Relaxed structures: LiLaCdAs2

Superlattices of LiLaCdAs2 and LiLaCdSb2 were built with (010) interfaces. Each has n planes of As and then n of Sb, and n was varied. Indices refer to the conventional cell of the ordered crystal (Pmmm). On the tetragonal axes of the simpler crystal in which Li and Cd aren't told apart, (010) is of the type {100}. Each stands free: its atoms and lattice relaxed, so the two kinds of layer share one in-plane lattice. The two pure crystals are given unstrained, in the same structure.

LiLaCdAs2 (Pmmm), unstable to distortion according to a learned potential, relaxed in r2SCAN (VASP):
{"group": "Pmmm", "cell": {"a": 4.11, "b": 4.168, "c": 6.396}, "sites": [["As", "2r", 0, 0.5, 0.2902], ["Cd", "1a", 0, 0, 0], ["La", "1d", 0.5, 0, 0.5], ["Li", "1f", 0.5, 0.5, 0]]}

LiLaCdSbAs (Pmmm), 1 + 1 superlattice, unstable to distortion according to a learned potential, relaxed in PBEsol (VASP):
{"group": "Pmmm", "cell": {"a": 4.142, "b": 6.582, "c": 8.496}, "sites": [["As", "2m", 0, 0.2953, 0], ["Cd", "2q", 0, 0, 0.2362], ["La", "2t", 0.5, 0.5, 0.237], ["Li", "1b", 0.5, 0, 0], ["Li", "1d", 0.5, 0, 0.5], ["Sb", "2n", 0, 0.2791, 0.5]]}

LiLaCdSbAs (Pmmm), 2 + 2 superlattice, unstable to distortion according to a learned potential, relaxed in r2SCAN (VASP):
{"group": "Pmmm", "cell": {"a": 4.218, "b": 6.683, "c": 17.119}, "sites": [["As", "4u", 0, 0.2941, 0.1199], ["Cd", "1a", 0, 0, 0], ["Cd", "1c", 0, 0, 0.5], ["Cd", "2q", 0, 0, 0.2372], ["La", "1f", 0.5, 0.5, 0], ["La", "1h", 0.5, 0.5, 0.5], ["La", "2t", 0.5, 0.5, 0.2372], ["Li", "2s", 0.5, 0, 0.1184], ["Li", "2s", 0.5, 0, 0.3698], ["Sb", "4u", 0, 0.2796, 0.37]]}

LiLaCdSbAs (Pmmm), 2 + 2 superlattice, unstable to distortion according to a learned potential, relaxed in PBEsol (VASP):
{"group": "Pmmm", "cell": {"a": 4.145, "b": 6.591, "c": 16.969}, "sites": [["As", "4u", 0, 0.2945, 0.1198], ["Cd", "1a", 0, 0, 0], ["Cd", "1c", 0, 0, 0.5], ["Cd", "2q", 0, 0, 0.2372], ["La", "1f", 0.5, 0.5, 0], ["La", "1h", 0.5, 0.5, 0.5], ["La", "2t", 0.5, 0.5, 0.2371], ["Li", "2s", 0.5, 0, 0.1186], ["Li", "2s", 0.5, 0, 0.3683], ["Sb", "4u", 0, 0.2797, 0.3698]]}

LiLaCdSb2 (Pmmm), unstable to distortion according to a learned potential, relaxed in r2SCAN (VASP):
{"group": "Pmmm", "cell": {"a": 4.332, "b": 4.364, "c": 6.965}, "sites": [["Cd", "1a", 0, 0, 0], ["La", "1d", 0.5, 0, 0.5], ["Li", "1f", 0.5, 0.5, 0], ["Sb", "2r", 0, 0.5, 0.2828]]}
